Relaxed structures from a DFT study of interstitial H near the interface of amorphous HfO2 on amorphous Al2O3

They can include metastable forms and reference structures, such as a clean host or a free molecule. Learned potentials proposed many of the starting structures, and made any amorphous part.

A periodic cell (Al52HHf40O158, charge +1), relaxed in r2SCAN:
251
Lattice="11 0 0 0 11 0 0 0 23.3476" pbc="T T T"
O 0.767 4.582 0.113
Hf 0.025 6.601 0.235
Hf 1.2 9.61 0.338
O 2.414 0.265 0.43
Hf 4.71 2.311 0.423
O 9.662 3.134 0.49
O 3.866 5.487 0.512
O 6.933 7.178 0.647
Hf 8.173 1.915 0.769
Hf 4.456 10.085 0.973
Hf 7.906 8.834 1.092
O 9.743 8.015 1.16
O 1.372 7.767 1.396
O 4.384 7.878 1.38
O 8.831 10.984 1.479
O 0.977 1.989 1.629
O 7.528 4.957 1.607
O 6.302 9.958 1.787
H 9.769 10.841 1.77
Hf 5.414 5.794 1.89
O 4.374 1.102 1.97
O 5.096 3.732 1.96
O 10.264 5.671 2.065
Hf 0.102 3.818 2.152
O 0.401 10.047 2.166
O 7.063 1.71 2.526
O 3.083 9.922 2.464
Hf 2.329 0.84 2.731
O 1.702 4.386 3.036
Hf 10.736 8.204 3
Hf 2.923 7.944 3.078
O 8.337 9.057 3.143
O 3.946 6.245 3.329
Hf 8.461 5.255 3.381
O 9.582 3.468 3.515
O 6.621 6.459 3.497
Hf 7.343 10.898 3.468
Hf 5.342 2.639 3.679
O 1.262 7.127 3.832
O 3.516 1.836 4.116
O 9.428 6.984 4.14
O 7.12 3.92 4.321
O 9.012 0.537 4.439
O 1.28 0.864 4.419
O 4.547 4.219 4.623
Hf 2.624 5.149 4.627
Hf 7.495 7.928 4.741
O 6.381 9.75 4.812
O 3.326 8.637 4.851
O 10.821 9.103 4.851
Hf 8.465 2.484 5.049
O 6.523 1.479 5.065
Hf 10.804 0.023 5.435
O 1.934 3.493 5.563
Hf 5.732 5.553 5.656
O 7.781 6.008 5.699
O 5.807 7.579 5.899
Hf 10.586 7.174 6.026
O 4.221 0.262 6.073
Hf 2.654 1.608 6.1
O 10.077 5.047 6.056
O 1.347 6.002 6.091
Hf 4.67 9.271 6.077
O 10.31 2.043 6.154
O 8.643 8.587 6.204
O 3.826 5.902 6.441
O 1.449 10.983 6.784
O 8.114 3.151 6.889
O 4.392 2.807 6.991
Hf 0.654 4.112 7.007
Hf 5.678 1.224 7.206
O 0.954 8.202 7.276
O 9.94 10.59 7.369
O 7.765 0.799 7.466
O 6.305 5.004 7.516
Hf 8.465 5.09 7.454
Hf 7.952 9.812 7.558
Hf 2.557 6.926 7.695
O 5.909 10.109 7.712
O 1.624 2.398 7.817
O 9.651 6.885 7.815
O 3.704 8.683 7.85
Hf 9.464 1.768 8.062
Hf 0.679 9.923 8.348
O 10.085 3.789 8.388
O 1.513 5.296 8.418
O 3.894 0.777 8.649
Hf 4.919 4.018 8.64
O 6.037 2.332 8.932
O 0.01 0.794 9.348
O 4.137 5.887 9.287
O 8.417 9.223 9.345
Hf 4.3 9.919 9.434
O 8.397 5.465 9.504
Hf 2.231 1.647 9.61
O 3.205 3.5 9.669
O 2.144 10.338 9.737
Hf 9.453 7.306 9.831
O 2.23 7.285 9.916
O 0.013 8.668 9.889
O 8.883 2.163 9.966
O 5.809 8.441 10.011
Hf 2.195 5.205 10.304
O 5.867 10.928 10.431
O 0.794 3.759 10.544
Hf 9.586 4.034 10.506
O 5.629 3.973 10.775
Hf 5.619 1.873 10.882
Hf 4.556 7.118 10.86
O 10.542 6.028 10.988
Hf 7.275 9.587 11.05
O 3.729 1.485 11.232
O 3.644 8.935 11.225
Hf 10.204 0.827 11.279
Hf 1.529 8.872 11.341
O 8.392 7.84 11.463
O 1.295 1.431 11.578
O 8.259 0.265 11.753
O 8.254 4.42 12.033
O 3.224 5.939 12.002
O 6.152 6.474 12.017
O 10.167 2.682 12.102
Al 6.52 4.729 12.055
O 10.993 10.099 12.09
Al 0.876 3.157 12.22
Al 2.755 1.2 12.721
O 6.489 2.076 12.695
Al 10.748 6.259 12.751
O 1.121 7.435 12.809
Al 7.5 7.31 12.953
O 6.861 9.077 12.98
O 0.649 4.761 13.086
O 2.139 10.452 13.217
Al 8.14 1.317 13.32
O 2.257 2.905 13.346
O 9.073 6.321 13.547
O 4.273 0.631 13.623
Al 2.744 6.602 13.616
O 9.836 0.718 13.675
O 6.578 4.56 13.849
Al 0.348 10.659 13.863
Al 8.371 4.528 13.971
O 3.545 8.189 13.983
Al 5.644 1.532 14.187
O 8.645 2.797 14.291
Al 3.595 10.015 14.256
O 7.035 0.458 14.519
O 4.369 5.841 14.469
Al 6.839 9.691 14.65
Al 1.529 4.096 14.662
O 6.752 7.29 14.72
O 0.881 1.203 14.869
Al 10.237 2.112 14.905
Al 4.895 7.511 14.996
Al 5.378 4.582 15.124
O 1.94 5.849 15.066
O 10.831 9.634 15.21
O 10.845 3.811 15.346
O 5.183 9.491 15.285
O 5.238 2.759 15.416
O 8.229 9.167 15.611
O 8.422 5.194 15.784
O 3.106 10.847 15.772
Al 8.21 7.289 15.862
Al 2.196 1.365 16.026
O 2.416 3.215 15.974
O 9.98 7.072 16.193
O 9.681 1.215 16.323
Al 9.321 10.416 16.341
Al 10.255 5.187 16.429
Al 0.05 8.45 16.5
O 4.282 7.321 16.657
Al 2.293 6.283 16.799
O 5.845 4.887 16.867
Al 4.33 10.313 17.011
Al 5.525 2.377 17.192
O 1.624 7.942 17.156
Al 7.63 4.686 17.329
O 5.354 0.69 17.442
O 7.261 2.861 17.392
O 0.726 5.542 17.365
O 7.354 7.157 17.456
O 8.017 0.004 17.58
Al 8.548 1.674 17.559
O 10.337 9.691 17.632
O 2.473 1.573 17.74
Al 2.525 3.413 17.768
Al 5.604 7.61 17.775
O 9.581 4.398 17.933
O 3.181 5.187 17.902
O 5.481 9.315 18.011
O 2.938 10.104 18.205
O 4.398 3.166 18.404
Al 4.89 4.98 18.431
Al 6.791 10.335 18.617
Al 2.098 8.69 18.686
O 1.156 3.583 18.943
Al 0.148 5.094 19.036
O 9.173 2.051 19.141
O 7.616 5.155 19.079
O 5.313 6.586 19.145
Al 2.655 0.548 19.246
Al 8.016 7.028 19.232
Al 10.665 10.394 19.231
O 7.621 8.928 19.434
O 0.824 0.663 19.542
O 9.736 6.929 19.483
Al 8.814 3.851 19.57
O 0.673 9.023 19.691
O 3.042 7.956 19.959
O 6.691 0.474 20.072
O 1.087 6.275 20.057
Al 0.955 2.339 20.174
O 5.336 4.45 20.248
O 2.713 2.037 20.295
Al 3.938 3.257 20.399
O 9.42 10.765 20.409
Al 8.268 1.278 20.522
O 10.248 4.268 20.536
Al 10.981 7.607 20.475
O 3.754 10.702 20.536
O 7.835 3.035 20.839
Al 2.682 6.368 20.811
Al 5.78 6.112 20.913
O 7.282 7.053 20.959
Al 7.234 8.793 21.14
Al 3.977 8.961 21.111
Al 5.277 0.355 21.23
O 2.976 4.603 21.158
O 5.04 2.286 21.429
O 5.653 9.436 21.494
Al 6.379 3.514 21.593
O 4.402 7.009 21.67
O 0.469 2.47 21.896
O 0.035 8.155 22.195
Al 9.499 10.6 22.154
O 8.439 1.002 22.327
Al 10.379 3.931 22.331
O 6.446 5.117 22.34
O 2.035 6.492 22.54
O 8.298 9.319 22.475
O 9.428 5.568 22.728
O 3.175 8.987 22.806
O 0.05 10.977 22.836
Al 2.538 4.648 22.934
O 5.175 0.428 23.012
Al 1.373 1.652 23.235
O 6.634 2.78 23.273
O 2.85 2.886 23.255
Al 7.769 5.713 23.34
Al 3.558 7.188 23.273

A periodic cell (Al52HHf40O158, charge -1), relaxed in r2SCAN:
251
Lattice="11 0 0 0 11 0 0 0 23.3476" pbc="T T T"
Hf 10.996 6.732 0.025
Al 3.266 7.362 0.014
O 0.773 4.674 0.05
Al 7.718 5.697 0.066
O 2.597 0.55 0.341
Hf 4.82 2.344 0.418
O 3.699 5.664 0.543
O 9.765 3.056 0.553
O 6.99 7.223 0.687
Hf 8.265 1.801 0.815
Hf 1.36 9.885 0.774
O 1.688 7.745 1.037
Hf 4.558 10.093 0.96
O 9.93 8.181 1.102
Hf 8.008 8.912 1.127
O 4.358 7.973 1.407
O 8.579 10.932 1.512
O 1.261 2.371 1.559
O 7.521 4.958 1.661
H 0.831 0.257 1.93
O 5.071 3.829 1.91
Hf 5.239 5.959 1.92
O 6.28 9.841 1.906
O 4.53 1.225 2.034
Hf 0.065 3.966 2.127
O 10.29 5.861 2.107
O 3.104 10.123 2.339
O 7.16 1.793 2.634
Hf 2.425 1.103 2.692
O 0.859 9.308 2.741
O 1.639 4.37 3.127
Hf 10.566 7.872 3.07
Hf 2.702 8.15 3.061
O 8.397 8.928 3.191
O 3.807 6.397 3.318
Hf 8.328 5.214 3.43
Hf 7.394 10.893 3.403
O 9.57 3.511 3.521
O 6.535 6.439 3.567
Hf 5.371 2.729 3.657
O 1.255 6.935 3.801
O 3.574 1.953 4.194
O 9.314 6.841 4.328
O 1.315 0.897 4.395
O 7.095 3.915 4.398
O 9.03 0.487 4.469
O 4.531 4.343 4.549
Hf 2.543 5.283 4.599
Hf 7.417 7.918 4.788
O 3.217 8.801 4.835
O 6.377 9.763 4.799
Hf 8.485 2.446 5.037
O 10.726 8.945 5.01
O 6.506 1.516 5.119
Hf 10.853 10.922 5.369
O 1.929 3.567 5.612
Hf 5.649 5.567 5.725
O 7.661 6.023 5.843
O 5.68 7.596 5.881
Hf 4.625 9.325 6.039
O 4.185 0.314 6.102
Hf 2.609 1.656 6.074
O 10.303 2.005 6.145
O 10.027 5.041 6.149
Hf 10.509 7.175 6.148
O 1.292 6.054 6.16
O 8.518 8.545 6.299
O 3.764 5.907 6.504
O 1.425 10.969 6.775
O 8.109 3.135 6.886
O 4.37 2.847 7.002
Hf 0.636 4.139 7.032
Hf 5.68 1.269 7.157
O 0.913 8.194 7.383
O 9.916 10.573 7.354
O 7.75 0.811 7.5
Hf 8.399 5.062 7.505
O 6.246 4.989 7.601
Hf 7.915 9.829 7.607
O 5.867 10.145 7.713
O 1.592 2.396 7.834
Hf 2.526 6.936 7.75
O 3.673 8.703 7.842
O 9.578 6.882 7.905
Hf 9.468 1.754 8.039
O 10.064 3.761 8.422
Hf 0.645 9.94 8.353
O 1.465 5.313 8.478
O 3.859 0.803 8.69
Hf 4.861 4.004 8.667
O 6.007 2.332 8.941
O 4.08 5.888 9.312
O 10.988 0.786 9.361
O 8.407 9.245 9.396
Hf 4.276 9.936 9.412
Hf 2.2 1.65 9.621
O 8.372 5.437 9.565
O 3.152 3.506 9.729
O 2.12 10.333 9.751
Hf 9.443 7.308 9.883
O 10.989 8.674 9.926
O 8.872 2.131 9.982
O 2.219 7.299 9.98
O 5.791 8.433 10.004
Hf 2.138 5.206 10.355
O 5.846 10.92 10.445
Hf 9.568 4.001 10.506
O 0.757 3.723 10.554
O 5.593 3.963 10.797
Hf 5.591 1.865 10.883
Hf 4.518 7.13 10.862
O 10.56 6.015 10.996
Hf 7.237 9.576 11.069
O 3.641 8.956 11.235
Hf 10.169 0.815 11.282
O 3.708 1.476 11.258
Hf 1.519 8.886 11.352
O 8.372 7.839 11.504
O 1.266 1.408 11.596
O 8.231 0.247 11.775
O 8.233 4.388 12.039
Al 6.506 4.735 12.043
O 3.225 5.93 12.027
O 6.131 6.477 12.015
O 10.142 2.658 12.134
O 10.96 10.09 12.106
Al 0.851 3.127 12.227
Al 2.732 1.181 12.73
O 6.459 2.052 12.703
Al 10.749 6.247 12.759
O 1.113 7.431 12.829
Al 7.473 7.298 12.973
O 6.823 9.066 13.003
O 0.662 4.75 13.065
O 2.118 10.427 13.207
Al 8.108 1.303 13.328
O 2.237 2.881 13.351
O 9.07 6.289 13.541
Al 2.74 6.6 13.624
O 4.239 0.619 13.656
O 9.801 0.692 13.697
O 6.569 4.577 13.836
Al 8.359 4.505 13.949
Al 0.325 10.643 13.861
O 3.536 8.182 13.997
Al 5.615 1.523 14.202
O 8.608 2.776 14.303
Al 3.565 9.997 14.261
O 7.011 0.451 14.531
O 4.366 5.86 14.499
Al 1.525 4.064 14.655
O 6.745 7.27 14.732
Al 6.826 9.691 14.666
O 0.863 1.173 14.874
Al 10.21 2.085 14.899
O 1.94 5.816 15.046
Al 4.891 7.522 15.023
Al 5.382 4.598 15.117
O 10.813 9.603 15.194
O 10.823 3.782 15.288
O 5.173 9.479 15.299
O 5.214 2.798 15.373
O 8.219 9.149 15.611
O 8.406 5.169 15.771
O 3.046 10.777 15.776
Al 8.19 7.271 15.88
Al 2.184 1.321 16.04
O 2.394 3.174 15.973
O 9.966 7.046 16.167
O 9.663 1.188 16.325
Al 9.324 10.391 16.333
Al 10.225 5.141 16.386
Al 0.04 8.42 16.482
O 4.299 7.36 16.687
Al 2.259 6.233 16.784
O 5.858 4.847 16.865
Al 4.349 10.297 16.995
Al 5.5 2.4 17.147
O 1.618 7.903 17.119
O 5.279 0.733 17.261
Al 7.646 4.583 17.299
O 0.714 5.455 17.28
O 7.252 2.794 17.357
O 7.324 7.155 17.462
Al 8.536 1.624 17.575
O 10.355 9.68 17.615
O 8.024 10.949 17.593
O 2.487 1.551 17.749
Al 2.541 3.385 17.768
Al 5.597 7.632 17.823
O 9.576 4.276 17.869
O 3.201 5.162 17.851
O 5.547 9.353 18.047
O 2.965 10.096 18.195
O 4.413 3.162 18.413
Al 4.912 4.967 18.438
Al 2.124 8.674 18.637
Al 6.932 10.213 18.72
O 1.153 3.538 18.916
Al 0.14 5.044 18.958
O 7.621 5.068 19.025
O 9.189 2.012 19.142
O 5.3 6.569 19.166
O 9.755 6.715 19.193
Al 8.009 6.904 19.204
Al 10.717 10.372 19.225
Al 2.716 0.537 19.263
O 7.731 8.81 19.482
O 0.877 0.633 19.568
Al 8.845 3.808 19.564
O 0.677 8.957 19.619
O 1.168 6.276 19.802
O 3.103 8.008 19.902
O 6.777 0.443 20.071
Al 0.995 2.322 20.184
Al 10.93 7.476 20.204
O 2.752 2.049 20.304
O 5.396 4.437 20.265
Al 3.988 3.26 20.433
O 9.461 10.716 20.38
O 10.278 4.256 20.529
O 3.839 10.727 20.514
Al 8.345 1.248 20.559
Al 2.706 6.423 20.687
O 7.896 3.02 20.866
O 7.285 6.929 20.944
O 3.017 4.673 21.049
Al 5.704 6.104 21
Al 4.005 8.969 21.132
Al 5.366 0.33 21.239
Al 7.267 8.665 21.182
O 5.118 2.264 21.42
O 5.71 9.406 21.422
Al 6.443 3.509 21.622
O 4.352 7.07 21.705
O 10.537 7.799 21.833
O 0.538 2.469 21.916
Al 9.546 10.466 22.126
O 8.613 0.974 22.323
O 1.942 6.564 22.3
Al 10.372 3.924 22.367
O 6.359 5.096 22.427
O 8.265 9.3 22.473
Al 2.543 4.811 22.833
O 9.362 5.454 22.808
O 3.233 9.15 22.802
O 0.064 10.537 22.883
O 5.367 0.42 23.029
O 3.059 3.108 23.106
Al 1.666 1.977 23.219
O 6.74 2.744 23.294

A periodic cell (Al52HHf40O158, charge -1), relaxed in r2SCAN:
251
Lattice="11 0 0 0 11 0 0 0 23.3476" pbc="T T T"
Al 7.787 5.722 0.008
Al 3.307 7.12 0.019
O 0.76 4.501 0.177
Hf 0.046 6.537 0.348
Hf 1.223 9.429 0.312
Hf 4.694 2.276 0.433
O 2.453 0.127 0.548
O 9.684 3.064 0.519
O 3.754 5.417 0.51
O 7.215 7.293 0.576
Hf 8.169 1.849 0.828
Hf 4.524 9.94 0.983
Hf 8.097 8.967 1.083
O 1.779 7.511 1.165
O 10.103 8.282 1.238
O 4.467 7.807 1.263
O 8.618 0.012 1.487
O 7.449 4.995 1.608
O 1.009 1.907 1.696
O 6.341 9.842 1.743
O 5.036 3.752 1.937
Hf 5.278 5.819 1.904
O 4.434 1.15 2.017
O 10.148 5.576 2.017
Hf 0.043 3.723 2.165
O 1.156 9.709 2.344
O 7.045 1.784 2.624
O 3.577 9.926 2.747
Hf 2.405 0.69 2.758
O 1.608 4.442 3.034
Hf 2.72 8.078 3.133
O 8.364 9.094 3.197
Hf 8.431 5.303 3.346
O 3.752 6.328 3.277
Hf 10.527 8.701 3.278
Hf 7.29 10.904 3.392
O 9.508 3.464 3.533
O 6.535 6.455 3.493
H 10.443 10.589 3.527
Hf 5.283 2.637 3.648
O 0.977 7.372 3.832
O 3.474 1.863 4.115
O 9.361 7.053 4.14
O 7.049 3.982 4.343
O 1.309 0.819 4.44
O 4.52 4.285 4.548
Hf 2.628 5.069 4.57
O 6.202 9.72 4.633
O 8.745 0.554 4.652
Hf 7.412 7.938 4.733
O 3.14 8.469 5.042
Hf 8.346 2.526 5.06
O 6.363 1.591 5.163
O 10.671 9.101 5.291
Hf 10.689 0.116 5.38
O 1.848 3.468 5.524
Hf 5.773 5.514 5.649
O 7.779 6.03 5.692
O 5.669 7.511 5.833
O 1.507 6.028 6.049
Hf 10.754 7.147 5.996
Hf 4.615 9.271 6.007
O 4.118 0.233 6.063
Hf 2.575 1.587 6.061
O 10.283 2.08 6.138
O 10.151 5.099 6.074
O 8.303 8.691 6.274
O 3.924 5.574 6.734
O 1.38 0.006 6.796
O 4.269 2.799 6.88
O 8.152 3.232 6.889
Hf 0.681 4.128 7.027
Hf 5.59 1.258 7.179
O 1.033 8.157 7.365
O 9.858 10.677 7.429
O 7.672 0.916 7.539
O 6.377 5.017 7.537
Hf 8.505 5.171 7.45
Hf 2.654 6.93 7.74
Hf 7.894 9.925 7.65
O 5.844 10.149 7.667
O 1.607 2.426 7.823
O 9.657 6.987 7.777
O 3.76 8.671 7.883
Hf 9.425 1.821 8.044
Hf 0.629 9.932 8.295
O 10.101 3.834 8.398
Hf 4.744 4.149 8.389
O 1.498 5.347 8.437
O 3.866 0.815 8.656
O 5.9 2.492 8.831
O 4.102 5.951 9.318
O 0.013 0.845 9.359
O 8.407 9.258 9.408
Hf 4.302 9.961 9.425
O 8.424 5.523 9.502
Hf 2.196 1.658 9.607
O 3.205 3.529 9.671
O 2.116 10.342 9.706
Hf 9.446 7.359 9.822
O 0 8.699 9.9
O 8.86 2.212 9.964
O 2.228 7.313 9.968
O 5.798 8.484 10.037
Hf 2.186 5.226 10.327
O 5.901 0.012 10.373
Hf 9.582 4.07 10.499
O 0.789 3.774 10.554
Hf 5.541 2.008 10.777
O 5.584 4.045 10.837
Hf 4.541 7.161 10.892
O 10.548 6.064 10.988
Hf 7.25 9.633 11.073
O 3.695 1.484 11.229
O 3.641 8.987 11.236
Hf 10.2 0.846 11.26
Hf 1.519 8.903 11.319
O 8.396 7.879 11.488
O 1.272 1.445 11.596
O 8.275 0.279 11.758
O 8.256 4.469 12.034
O 3.22 5.956 12.027
O 6.146 6.529 12.049
O 10.147 2.698 12.102
Al 6.518 4.781 12.064
O 10.975 10.119 12.094
Al 0.854 3.169 12.226
O 6.464 2.072 12.628
Al 2.737 1.209 12.719
Al 10.75 6.287 12.747
O 1.122 7.461 12.829
Al 7.509 7.349 12.969
O 6.851 9.109 13.009
O 0.635 4.777 13.09
O 2.123 10.461 13.214
Al 8.123 1.347 13.289
O 2.238 2.916 13.352
O 4.24 0.652 13.646
O 9.084 6.346 13.567
Al 2.734 6.626 13.627
O 9.814 0.728 13.695
O 6.592 4.595 13.855
Al 0.329 10.668 13.858
Al 8.381 4.552 13.961
O 3.551 8.203 13.995
Al 5.629 1.569 14.133
O 8.632 2.816 14.281
Al 3.576 10.025 14.253
O 7.018 0.5 14.506
O 4.373 5.869 14.491
Al 1.523 4.089 14.667
O 6.761 7.297 14.741
Al 6.838 9.74 14.667
O 0.866 1.2 14.879
Al 10.215 2.109 14.906
Al 4.907 7.534 15.014
Al 5.391 4.612 15.121
O 1.945 5.841 15.068
O 10.829 9.634 15.213
O 10.836 3.804 15.339
O 5.186 9.506 15.298
O 5.23 2.8 15.37
O 8.229 9.185 15.616
O 8.431 5.194 15.795
O 3.067 10.8 15.777
Al 8.209 7.301 15.883
Al 2.193 1.338 16.029
O 2.407 3.195 15.98
O 9.982 7.074 16.214
O 9.659 1.213 16.33
Al 9.336 10.413 16.349
Al 10.249 5.175 16.43
Al 0.06 8.447 16.5
O 4.309 7.353 16.679
Al 2.281 6.251 16.806
O 5.857 4.888 16.872
Al 4.347 10.293 16.994
Al 5.513 2.387 17.139
O 1.623 7.911 17.153
O 5.302 0.717 17.34
Al 7.64 4.653 17.324
O 0.734 5.489 17.347
O 7.253 2.843 17.353
O 7.367 7.178 17.483
Al 8.521 1.651 17.567
O 10.358 9.689 17.638
O 8.021 10.974 17.606
O 2.49 1.541 17.739
Al 2.544 3.38 17.773
Al 5.619 7.621 17.809
O 9.6 4.371 17.938
O 3.2 5.17 17.892
O 5.531 9.336 18.035
O 2.957 10.055 18.196
O 4.417 3.158 18.398
Al 4.912 4.974 18.448
Al 2.112 8.644 18.692
Al 6.877 10.257 18.699
O 1.179 3.528 18.949
Al 0.171 5.031 19.025
O 9.139 2.053 19.137
O 7.628 5.128 19.061
Al 2.698 0.495 19.242
O 5.33 6.577 19.166
Al 10.702 10.362 19.247
Al 8.021 6.984 19.266
O 9.736 6.884 19.525
O 7.677 8.88 19.509
O 0.869 0.621 19.554
Al 8.828 3.844 19.59
O 0.683 8.973 19.703
O 1.129 6.249 19.947
O 3.073 7.902 19.931
O 6.717 0.43 20.1
Al 1.016 2.294 20.208
O 2.769 1.977 20.279
O 5.363 4.433 20.262
Al 3.993 3.2 20.379
O 9.473 10.797 20.407
Al 8.277 1.286 20.541
O 10.28 4.226 20.548
Al 0.015 7.533 20.496
O 3.793 10.628 20.529
Al 2.7 6.291 20.774
O 7.843 3.047 20.859
Al 5.743 6.09 20.977
O 7.273 6.993 20.98
O 2.987 4.508 21.109
Al 3.996 8.867 21.133
Al 7.275 8.726 21.221
Al 5.29 0.299 21.261
O 5.085 2.237 21.412
O 5.677 9.366 21.537
Al 6.393 3.493 21.649
O 4.332 6.949 21.703
O 0.492 2.404 21.919
O 0.075 8.069 22.214
Al 9.57 10.66 22.157
O 8.498 1.036 22.319
Al 10.391 3.88 22.364
O 6.423 5.106 22.395
O 1.936 6.321 22.406
O 8.42 9.336 22.435
O 9.456 5.529 22.738
O 3.098 8.934 22.753
Al 2.498 4.546 22.89
O 0.113 10.944 22.921
O 5.157 0.377 23.034
O 2.825 2.778 23.224
Al 1.36 1.518 23.301
O 6.621 2.728 23.301
